Relaxed crystal structures

BiTeCl (P63mc), relaxed in r2SCAN+D4:
{"group": "P6_3mc", "cell": {"a": 4.268, "c": 12.735}, "sites": [["Bi", "2b", "1/3", "2/3", 0.25], ["Te", "2b", "1/3", "2/3", 0.8866], ["Cl", "2a", 0, 0, 0.1191]]}

LaTeCl (P4/nmm), relaxed in r2SCAN+D4:
{"group": "P4/nmm", "origin": 2, "cell": {"a": 4.545, "c": 8.284}, "sites": [["La", "2c", 0.25, 0.25, 0.2413], ["Te", "2c", 0.25, 0.25, 0.6389], ["Cl", "2a", 0.75, 0.25, 0]]}

TeCl2 (C2), relaxed in r2SCAN+D4:
{"group": "C2", "cell": {"a": 7.273, "b": 4.028, "c": 6.903, "beta": 111.95}, "sites": [["Te", "2a", 0, 0, 0], ["Cl", "4c", 0.1002, 0.3906, 0.2852]]}

TeCl2 (P21/m), relaxed in r2SCAN+D4:
{"group": "P2_1/m", "cell": {"a": 5.506, "b": 4.152, "c": 8.082, "beta": 106.91}, "sites": [["Te", "2e", 0.8627, 0.25, 0.0772], ["Cl", "2e", 0.4515, 0.25, 0.7915], ["Cl", "2e", 0.1649, 0.25, 0.354]]}

LiTe2Cl3 (C2/m), relaxed in r2SCAN+D4:
{"group": "C2/m", "cell": {"a": 13.693, "b": 4.056, "c": 12.644, "beta": 87.03}, "sites": [["Te", "4i", 0.2098, 0, 0.3679], ["Te", "4i", 0.1427, 0, 0.6058], ["Cl", "4i", 0.0997, 0, 0.7986], ["Cl", "4i", 0.5692, 0, 0.3683], ["Cl", "4i", 0.8218, 0, 0.9053], ["Li", "4i", 0.2396, 0, 0.9183]]}

TeCl (C2/m), relaxed in r2SCAN+rVV10:
{"group": "C2/m", "cell": {"a": 13.633, "b": 4.059, "c": 11.193, "beta": 130.69}, "sites": [["Te", "4i", 0.1038, 0, 0.301], ["Te", "4i", 0.2262, 0, 0.658], ["Cl", "4i", 0.3297, 0, 0.9339], ["Cl", "4i", 0.4676, 0, 0.3171]]}

LiTe2Cl3 (C2/m), relaxed in r2SCAN+D4:
{"group": "C2/m", "cell": {"a": 14.033, "b": 3.994, "c": 12.96, "beta": 117.06}, "sites": [["Te", "4i", 0.23, 0, 0.352], ["Te", "4i", 0.4007, 0, 0.6142], ["Cl", "4i", 0.52, 0, 0.8225], ["Cl", "4i", 0.1284, 0, 0.6529], ["Cl", "4i", 0.805, 0, 0.9246], ["Li", "4i", 0.2082, 0, 0.8999]]}

LiTeCl2 (R-3m), relaxed in r2SCAN+D4:
{"group": "R-3m", "cell": {"a": 4.083, "c": 41.283}, "sites": [["Te", "6c", 0, 0, 0.6883], ["Cl", "6c", 0, 0, 0.0642], ["Li", "6c", 0, 0, 0.14], ["Cl", "6c", 0, 0, 0.8002]]}

ZrTeCl2 (Imm2), relaxed in r2SCAN+D4:
{"group": "Imm2", "cell": {"a": 3.746, "b": 11.325, "c": 5.64}, "sites": [["Zr", "2a", 0, 0, 0.021], ["Te", "2a", 0, 0, 0.4902], ["Cl", "4d", 0, 0.6524, 0.4791]]}

TeCl (R-3m), relaxed in r2SCAN+D4:
{"group": "R-3m", "cell": {"a": 4.124, "c": 23.941}, "sites": [["Te", "6c", 0, 0, 0.7036], ["Cl", "6c", 0, 0, 0.1093]]}

TeCl (Cm), relaxed in r2SCAN+D4:
{"group": "Cm", "cell": {"a": 7.692, "b": 3.997, "c": 8.497, "beta": 108.28}, "sites": [["Te", "2a", 0.7036, 0, 0.1108], ["Te", "2a", 0.2664, 0, 0.8828], ["Cl", "2a", 0.1803, 0, 0.3269], ["Cl", "2a", 0.9714, 0, 0.6611]]}
